Relaxed structures: amorphous Sb18As16Ga7Se59

A learned potential made each cell by melting and quenching, and DFT then relaxed it at 0 K.

A cell of the glass, with its volume free (As16Ga7Sb17Se58), relaxed in r2SCAN+rVV10:
98
Lattice="14.2268 0 0 0 14.2268 0 0 0 14.2268" pbc="T T T"
Se 10.726 3.216 0.104
As 4.146 8.294 0.095
Ga 7.296 1.525 0.176
Se 13.281 11.412 0.262
As 10.458 9.842 0.385
Se 6.132 3.634 0.478
Se 8.143 9.165 0.475
As 10.974 5.535 0.603
Se 2.268 13.474 0.826
As 6.814 12.277 0.904
As 4.27 2.574 1.498
Se 4.842 11.023 1.453
As 1.134 7.486 1.583
As 8.907 5.984 1.947
Sb 1.029 11.46 2.013
Se 8.399 0.73 2.103
As 11.85 13.502 2.186
Ga 10.024 2.417 2.258
Se 2.953 4.486 2.453
Se 13.667 8.702 2.702
Sb 4.923 6.407 2.978
Se 13.418 4.73 3.057
Se 10.253 7.611 3.11
Se 10.267 11.897 3.074
Se 2.856 8.028 3.378
Se 6.954 8.522 3.563
Se 13.707 12.918 3.611
Se 1.331 1.53 3.717
Se 5.214 2.114 3.714
Se 9.379 4.326 3.706
Se 11.496 1.214 3.783
Ga 11.478 5.721 4.034
Sb 5.151 10.448 3.987
Ga 13.468 2.678 4.277
Se 6.963 12.22 4.371
Se 2.909 12.676 4.594
Sb 3.082 3.171 4.803
Sb 11.801 10.949 4.997
Sb 0.336 7.324 5.096
Se 5.158 5.8 5.473
Sb 5.459 13.928 5.635
Se 7.971 0.914 5.737
Sb 7.464 7.12 5.769
Se 9.569 9.812 5.957
Sb 1.293 14.099 6.084
Se 12.126 6.509 6.274
Se 13.12 2.503 6.621
Se 0.288 9.485 6.561
Sb 2.771 10.39 6.711
Se 11.611 12.816 6.809
Se 1.495 5.765 7.187
Se 6.575 9.082 7.157
Ga 13.538 4.693 7.286
Se 3.074 1.329 7.415
Sb 9.043 12.488 7.351
Se 9.215 3.635 7.522
Se 5.633 12.383 7.844
As 7.704 1.802 7.901
As 10.704 9.452 8.106
Se 1.583 12.162 8.215
Se 9.715 7.356 8.741
Se 3.852 9.066 8.711
Se 6.282 5.924 8.901
Se 9.125 0.254 9.187
Sb 3.799 13.562 9.187
Ga 0.688 6.595 9.349
Sb 7.377 8.221 9.511
Se 9.391 10.939 9.49
Se 9.712 4.015 9.767
Se 13.368 4.684 9.785
Se 13.613 8.569 9.761
Se 0.34 1.009 9.892
As 1.232 3.236 10.036
Se 5.161 1.27 10.444
Se 2.712 6.604 10.564
Sb 7.273 4.373 10.737
Sb 2.648 9.624 10.884
Se 12.74 12.441 11.005
Se 3.773 12.129 11.31
Sb 7.077 13.978 11.304
Sb 12.425 0.825 11.408
As 13.389 8.507 12.188
Se 4.912 9.156 12.218
Se 10.867 8.468 12.344
Se 8.575 1.573 12.368
Se 1.576 3.298 12.374
As 0.294 11.86 12.443
Ga 1.799 5.671 12.516
As 10.325 6.061 12.459
Se 7.935 6.252 12.488
As 1.278 14.079 13.007
Se 13.755 6.336 13.138
As 7.603 10.951 13.142
Se 9.888 11.828 13.395
Se 13.458 0.911 13.74
Se 5.645 14.005 13.868
Se 3.708 5.952 13.958
Se 1.891 9.182 14.192

A cell of the glass, with its volume free (As16Ga7Sb19Se60), relaxed in r2SCAN+rVV10:
102
Lattice="14.4558 0 0 0 14.4558 0 0 0 14.4558" pbc="T T T"
As 6.759 0.509 0.237
Se 5.277 13.077 0.251
Se 2.136 12.396 0.363
Se 2.605 1.419 0.743
Se 5.411 4.343 0.744
Se 8.785 14.086 1.202
Se 9.105 4.127 1.281
Se 1.683 4.939 1.279
Se 7.477 7.543 1.553
Ga 2.537 7.199 1.716
Sb 5.994 9.817 1.703
As 3.497 13.855 1.742
Ga 3.522 3.372 1.77
Sb 13.568 11.956 1.811
Se 0.436 8.351 1.919
Sb 10.003 9.958 1.949
As 14.025 1.421 2.206
Se 12.44 5.509 2.211
Ga 5.712 6.025 2.377
Se 11.544 1.384 2.451
Ga 10.91 3.786 2.815
Se 7.865 11.045 3.041
Se 11.225 12.015 2.957
Ga 0.089 4.907 3.193
Se 14.41 13.848 3.445
Se 4.07 7.255 3.543
Se 6.334 14.353 3.451
Se 10.464 8.224 3.883
Se 7.136 4.814 4.036
Se 4.504 11.748 3.993
Se 0.077 2.697 4.161
Se 3.564 3.193 4.246
As 8.005 1.441 4.259
Sb 2.369 10.603 4.813
Se 0.787 6.402 4.912
As 2.875 0.946 4.971
Sb 11.623 1.212 5.159
Se 10.573 3.597 5.203
Se 9.43 14.279 5.308
Ga 5.586 3.706 5.513
Sb 9.084 9.835 5.482
Sb 8.697 6.187 5.743
Sb 5.036 13.919 5.661
Se 7.091 8.208 5.933
As 12.104 10.396 6.312
Se 6.825 1.851 6.358
Se 1.733 12.538 6.456
Se 3.423 9.23 6.783
Sb 14.363 4.97 6.862
Se 12.001 12.746 6.926
Se 14.14 9.371 7.019
Se 2.222 1.599 7.164
Se 4.333 4.948 7.224
Se 12.031 6.123 7.199
Se 7.337 11.771 7.293
Se 10.501 9.256 7.758
Se 8.035 4.883 7.944
Sb 2.009 10.734 8.33
Se 11.205 2.049 8.511
Ga 3.776 2.839 8.51
As 6.088 6.104 8.583
As 6.033 10.228 8.66
Se 0.876 6.421 8.805
Sb 13.066 7.721 8.944
As 9.079 11.824 9.026
As 12.446 12.934 9.268
Se 8.662 14.187 9.269
Se 5.736 1.803 9.378
Se 4.419 11.967 9.405
Se 14.334 14.368 9.385
Sb 13.593 2.481 9.53
As 10.844 0.288 10.066
Se 2.189 3.498 10.197
Se 3.691 8.657 10.537
Se 7.597 10.523 10.483
Se 5.752 5.472 10.86
Se 12.031 5.59 10.916
Sb 9.505 6.063 10.999
Se 3.489 0.197 11.622
Se 1.424 11.695 11.576
Sb 5.785 2.907 11.681
Sb 3.935 10.909 11.826
Se 13.091 2.011 12.067
Se 9.015 3.761 12.123
As 3.106 2.543 12.164
Sb 2.869 6.842 12.281
Se 7.457 0.056 12.42
Se 10.049 11.942 12.419
Se 0.386 7.593 12.484
Sb 12.614 11.707 12.525
As 1.566 13.782 12.809
Se 9.657 7.623 13.121
Se 14.206 3.692 13.273
Sb 9.929 14.447 13.344
As 7.295 7.75 13.547
Sb 12.349 5.528 13.651
Se 7.1 10.142 13.797
As 10.545 3.45 13.934
Se 12.608 9.651 14.134
As 0.586 9.323 14.18
Se 3.725 8.218 14.295
Se 12.918 13.598 14.334

A cell of the glass, with its volume free (As16Ga7Sb17Se58), relaxed in r2SCAN+rVV10:
98
Lattice="14.1385 0 0 0 14.1385 0 0 0 14.1385" pbc="T T T"
Se 9.929 6.628 0.125
Sb 8.469 9.656 0.138
Se 2.736 7.114 0.305
Se 4.522 14.111 0.323
Se 8.071 12.224 0.37
Sb 12.327 10.744 0.515
Sb 7.982 4.912 0.608
Se 0.513 4.2 0.933
Sb 12.609 0.693 1.082
Se 12.911 7.944 1.098
Se 3.534 11.021 1.287
Sb 1.54 9.255 1.488
Ga 9.295 1.256 1.863
Se 4.431 4.074 2.05
As 11.032 7.116 2.244
Se 6.26 9.582 2.193
Se 10.526 3.364 2.262
Sb 2.697 1.723 2.548
Se 10.851 13.639 2.518
Se 0.547 13.705 2.479
Sb 2.2 5.441 2.696
Se 9.939 9.305 2.682
Se 7.153 1.377 2.911
Se 7.707 6.033 3.083
As 6.103 11.867 3.086
Ga 7.836 8.427 3.573
Ga 5.525 5.247 3.908
As 12.643 11.516 4.131
Se 4.11 7.152 4.29
Se 8.295 12.107 4.254
Se 3.95 0.479 4.404
Se 1.558 3.24 4.427
As 10.087 3.625 4.602
Se 0.625 10.383 4.691
As 13.66 13.721 4.712
Ga 7.917 0.366 4.925
Se 4.704 11.225 4.921
Se 12.461 3.845 5.034
Se 0.347 6.911 5.023
Se 10.618 7.08 5.42
Se 10.121 1.278 5.487
Se 6.412 3.805 5.62
As 1.442 12.429 5.769
Se 7.182 8.476 5.913
Ga 2.488 7.087 6.137
Se 11.279 11.203 6.11
Sb 3.516 2.393 6.171
Sb 6.748 11.465 6.543
Sb 12.668 5.927 6.616
Se 6.479 0.1 6.928
Se 2.745 9.217 7.218
Sb 9.253 7.946 7.428
Sb 13.197 9.932 7.398
As 6.14 5.22 7.541
Se 2.086 0.691 7.564
Se 3.016 5.374 7.751
Sb 10.816 2.608 7.904
Se 0.437 12.041 7.947
Se 12.415 0.569 8.061
Se 0.874 4.493 8.152
Se 8.443 5.576 8.309
As 4.737 8.828 8.491
Se 4.974 11.233 8.795
Se 8.97 11.772 8.754
Ga 8.021 13.996 8.892
Se 5.757 3.344 8.963
Se 9.106 1.792 9.621
Se 0.568 7.923 9.646
Se 12.042 10.385 9.744
As 1.768 1.737 9.757
Se 12.435 3.227 10.249
As 0.111 5.629 10.162
Ga 7.032 11.454 10.166
Se 10.991 6.929 10.352
As 12.288 0.762 10.455
Se 3.773 0.718 10.618
Se 3.897 8.081 10.689
Se 0.427 0.173 11.005
As 12.77 8.526 11.037
Se 6.888 13.653 11.103
Sb 5.332 4.772 11.178
As 7.583 6.24 11.34
Se 7.071 9.567 11.618
Se 1.814 4.794 11.654
Se 3.664 11.542 11.711
Se 8.881 4.264 11.91
Sb 11.393 5.069 12.113
As 4.723 9.5 12.433
Sb 9.427 13.199 12.532
Se 6.147 2.765 12.666
Se 10.683 10.02 12.787
Sb 3.715 1.925 12.917
Se 12.46 13.104 13.299
As 0.729 5.979 13.507
Se 6.375 6.603 13.537
Se 0.512 10.247 13.473
Se 9.453 1.445 13.592
As 2.746 12.521 13.755

A cell of the glass, with its volume free (As16Ga7Sb19Se60), relaxed in r2SCAN+rVV10:
102
Lattice="14.4411 0 0 0 14.4411 0 0 0 14.4411" pbc="T T T"
As 0.788 13.044 0.134
Sb 13.118 6.566 0.216
Sb 2.35 5.863 0.263
Se 10.969 4.187 0.545
Se 5.16 1.31 0.604
As 5.674 5.383 0.557
Sb 13.241 10.398 0.634
As 7.743 0.291 0.721
As 9.234 5.907 0.789
Se 0.492 8.412 0.803
Se 2.717 11.941 1.011
As 5.635 9.897 1.225
Se 7.539 8.397 1.334
Se 11.102 9.009 1.383
Se 10.476 13.59 1.504
As 4.946 3.406 1.932
Se 2.641 3.812 1.964
As 13.959 13.536 2.238
Se 12.732 2.111 2.349
Sb 9.068 11.638 2.551
As 11.721 4.299 2.846
Se 13.622 5.704 2.758
Se 8.222 5.094 2.937
Se 4.395 8.839 3.094
Se 13.872 11.259 3.056
Se 6.862 12.923 3.069
Ga 10.92 0.682 3.398
Se 1.247 0.08 3.532
Se 8.896 1.92 3.628
As 5.3 6.699 3.64
Ga 7.625 0.17 4.563
Sb 14.074 1.773 4.696
As 3.041 6.186 4.683
Se 3.735 12.411 4.662
Se 10.326 11.726 4.767
Se 5.302 0.995 5.082
Sb 6.001 3.57 5.059
Se 10.383 7.906 5.058
Sb 8.988 5.768 5.283
Se 12.165 0.182 5.378
Sb 2.039 10.672 5.627
Se 3.467 4.036 5.684
Se 6.527 6.748 5.765
Se 6.658 10.451 5.783
Sb 12.532 6.973 6.228
Se 13.44 9.405 6.343
Se 0.289 12.489 6.32
Ga 8.615 11.635 6.444
As 5.097 12.133 6.609
Se 2.959 7.339 6.781
Se 8.305 14.065 6.858
Se 2.022 1.346 6.973
Ga 6.289 0.968 7.351
Se 7.082 3.264 7.395
Se 3.477 10.803 7.88
Se 13.548 3.564 8.109
Se 9.958 10.538 8.074
Sb 4.278 5.561 8.274
Sb 5.923 8.889 8.347
Ga 1.355 2.863 8.708
Se 11.537 7.007 8.653
As 0.358 12.102 8.685
As 2.803 14.25 8.684
Se 10.015 1.928 8.95
Sb 13.334 9.772 8.924
Se 12.748 13.344 9.183
Se 4.855 1.05 9.257
Sb 9.437 4.454 9.307
Se 8.151 7.731 9.266
Se 0.925 8.088 9.347
Se 6.447 11.101 9.707
Se 2.492 4.586 9.87
Sb 12.326 2.207 10.068
Sb 13.41 5.925 10.139
Se 4.488 7.466 10.19
As 8.821 10.767 10.154
Se 1.463 0.904 10.416
Se 9.093 13.198 10.372
Se 7.256 4.291 10.752
Se 11.331 4.389 11.312
Sb 6.997 6.815 11.398
As 13.351 13.025 11.554
Se 3.837 12.741 11.663
As 1.02 8.192 11.824
Sb 6.546 14.06 11.768
Se 13.042 7.929 11.967
Se 1.157 10.542 11.982
Se 11.85 11.204 12.017
Ga 2.873 0.356 12.412
Se 12.037 0.323 12.624
Se 4.938 1.752 12.717
Se 9.721 7.244 12.666
Sb 10.04 13.103 12.818
Se 8.521 1.184 13.006
Se 4.238 5.09 13.089
Ga 3.162 11.001 13.304
Se 0.344 4.837 13.498
Se 4.701 9.162 13.573
Sb 9.269 9.393 13.973
Se 6.746 12.795 14.093
Se 1.464 0.873 14.233
Se 7.672 4.376 14.189

A cell of the glass, with its volume free (As16Ga7Sb17Se58), relaxed in r2SCAN+rVV10:
98
Lattice="14.2494 0 0 0 14.2494 0 0 0 14.2494" pbc="T T T"
Se 13.451 10.307 0.034
Se 6.055 4.153 0.137
Sb 10.867 10.813 0.234
Sb 7.765 8.013 0.347
Se 10.339 8.208 0.25
Sb 0.914 13.538 0.426
Se 0.823 6.848 0.757
As 4.173 5.483 0.95
Sb 12.524 1.951 1.344
Se 3.21 12.702 1.305
Sb 12.195 5.964 1.6
Se 6.335 2.48 1.744
Se 9.976 2.023 1.811
Se 2.889 3.789 2.046
Sb 0.398 9.108 2.005
Se 9.66 5.673 2.44
Se 6.506 12.186 2.498
Ga 1.184 5.329 2.629
Se 5.519 6.402 2.756
Se 10.571 11.096 2.788
Sb 8.895 13.102 2.946
As 3.526 0.142 3.031
Se 3.902 9.877 3.166
Se 1.304 1.082 3.447
Se 13.311 4.41 3.363
Se 12.567 8.282 3.386
As 9.717 3.578 3.618
As 7.16 3.555 3.745
Se 7.696 9.082 3.662
Se 0.288 11.514 3.958
Ga 4.052 7.629 4.156
As 5.979 10.71 4.326
Se 1.928 6.522 4.701
Se 6.791 1.432 4.803
Ga 2.523 11.24 4.774
Ga 0.203 13.727 4.824
Se 12.055 0.177 4.962
Se 3.925 13.155 5.07
As 7.399 7.446 5.416
Sb 14.187 8.241 5.514
Se 8.838 12.625 5.514
As 11.165 12.136 5.79
Se 3.819 3.556 5.879
As 10.655 6.393 6.141
Se 5.233 7.997 6.24
As 10.583 8.875 6.555
Se 2.537 9.681 6.634
As 5.611 2.183 6.788
Se 13.908 2.792 6.761
Se 12.994 6.294 6.774
Se 0.811 13.347 7.125
Se 10.166 2.249 7.171
As 12.27 1.108 7.256
Se 7.201 3.934 7.272
Se 8.25 8.969 7.274
Sb 1.641 1.485 7.849
Sb 3.9 5.019 8.097
Se 13.562 10.101 8.107
Se 10.779 12.744 8.069
Se 5.264 11.61 8.213
Se 9.934 5.64 8.308
Se 1.352 5.258 8.503
As 11.729 8.667 8.744
Sb 2.823 10.987 8.822
Ga 8.498 7.331 9.159
Se 7.206 0.173 9.382
Sb 13.045 12.353 9.404
Ga 10.088 2.464 9.574
Ga 6.701 3.967 9.622
As 5.005 13.513 9.659
As 10.138 10.261 9.826
Se 4.448 3.157 9.865
Se 6.329 6.489 9.905
Se 3.496 8.707 9.898
Se 0.539 1.277 10.223
Se 12.219 3.396 10.262
Se 10.449 0.225 10.641
Sb 0.917 4.758 11.049
Se 8.495 3.488 11.052
Se 9.272 8.428 11.117
Se 11.836 11.02 11.334
Sb 8.116 12.89 11.272
Se 13.418 6.698 11.427
As 2.289 0.323 11.599
Sb 11.375 5.152 11.87
Sb 5.77 9.606 11.858
Se 5.388 12.527 11.866
Se 3.026 5.972 12.004
Sb 2.081 8.38 12.09
Se 6.466 6.808 12.333
Se 1.213 12.48 12.27
As 10.181 1.259 12.826
Se 8.166 0.063 13.44
Se 1.75 1.546 13.599
Se 3.9 9.395 13.643
Se 11.942 0.006 13.9
Se 12.826 3.991 13.903
Se 7.325 10.411 13.893

A cell of the glass, with its volume free (As16Ga7Sb19Se60), relaxed in r2SCAN+rVV10:
102
Lattice="14.2985 0 0 0 14.2985 0 0 0 14.2985" pbc="T T T"
As 6.958 0.554 0.047
Ga 8.481 11.593 0.531
Se 12.51 13.646 0.458
As 12.136 7.179 0.645
Se 6.443 4.145 0.725
Ga 0.27 0.536 1.169
Sb 4.197 2.946 1.248
Se 5.137 13.784 1.274
Se 6.56 10.419 1.638
As 1.939 11.336 1.624
Se 14.088 2.786 1.735
Se 2.889 7.75 1.686
As 0.913 8.968 1.944
Sb 1.638 5.418 2
Se 9.997 2.364 2.079
Se 12.361 10.801 2.234
Sb 9.471 4.933 2.265
Se 8.945 13.107 2.363
Se 11.851 5.971 2.706
Se 6.613 6.855 2.751
As 7.999 8.817 2.893
As 12.279 13.081 2.919
Sb 6.494 12.673 3.185
Se 0.398 13.507 3.228
Se 3.598 4.286 3.41
Se 3.529 11.041 3.386
Se 6.518 1.923 3.833
Se 0.347 8.441 4.347
Ga 12.541 9.862 4.416
Sb 9.048 2.101 4.472
Se 3.804 0.125 4.653
Sb 0.874 1.998 4.811
Se 3.957 7.754 4.825
Se 9.087 4.662 4.869
Se 12.504 1.559 4.962
As 5.881 6.276 5.006
Se 10.623 8.635 5.139
As 7.105 9.667 5.058
Sb 2.504 12.308 5.522
Se 0.51 4.508 5.635
As 9.354 10.633 5.566
Se 12.943 11.759 5.828
Sb 5.59 1.267 6.236
Sb 12.296 4.29 6.347
Se 7.423 7.628 6.273
Se 7.575 13.498 6.345
Se 1.148 9.399 6.472
Se 4.428 11.242 6.927
Se 1.123 0.68 7.109
Se 4.131 3.286 7.184
Sb 3.521 8.581 7.217
Sb 12.841 0.54 7.364
Se 12.826 6.742 7.424
Se 7.588 2.589 7.55
As 8.969 0.664 7.789
As 12.382 10.479 7.783
Se 8.923 10.446 7.989
Se 2.784 6.035 8.525
Se 4.502 14.27 8.533
Se 12.453 2.816 8.555
As 10.642 12.067 8.616
Sb 1.349 3.784 8.735
Sb 6.579 12.462 8.698
As 11.094 7.596 8.869
Se 10.199 5.375 9.215
Se 14.173 11.211 9.18
As 4.73 2.296 9.388
As 6.462 5.563 9.523
Sb 0.688 7.349 9.624
Se 6.364 7.984 9.599
Se 8.246 14.128 9.93
Se 14.203 5.039 10.546
Se 2.674 2.399 10.576
As 8.516 5.61 10.914
Se 10.642 11.573 10.948
Se 2.363 12.248 10.863
Se 12.402 8.025 11.002
Ga 12.759 10.442 10.985
Se 5.67 10.752 11.052
Se 13.368 0.464 11.258
Se 5.024 5.185 11.425
Se 8.449 3.293 11.471
Se 2.071 7.966 11.779
Sb 5.234 8.145 11.944
Ga 1.806 10.245 12.194
Ga 0.602 13.235 12.307
Sb 9.277 8.468 12.481
Sb 4.491 12.446 12.639
Se 5.376 1.39 12.681
Ga 6.413 3.595 12.7
Sb 11.266 0.764 12.775
Se 7.61 12.937 13.017
Se 13.97 11.016 13.056
Se 11.546 3.247 13.18
Sb 14.18 3.483 13.439
Se 10.328 6.317 13.643
Se 7.114 7.918 13.771
Se 1.964 0.088 13.893
Se 14.047 6.097 13.887
Se 2.744 4.604 14.078
Se 3.458 10.405 14.081
Se 10.267 10.153 14.187
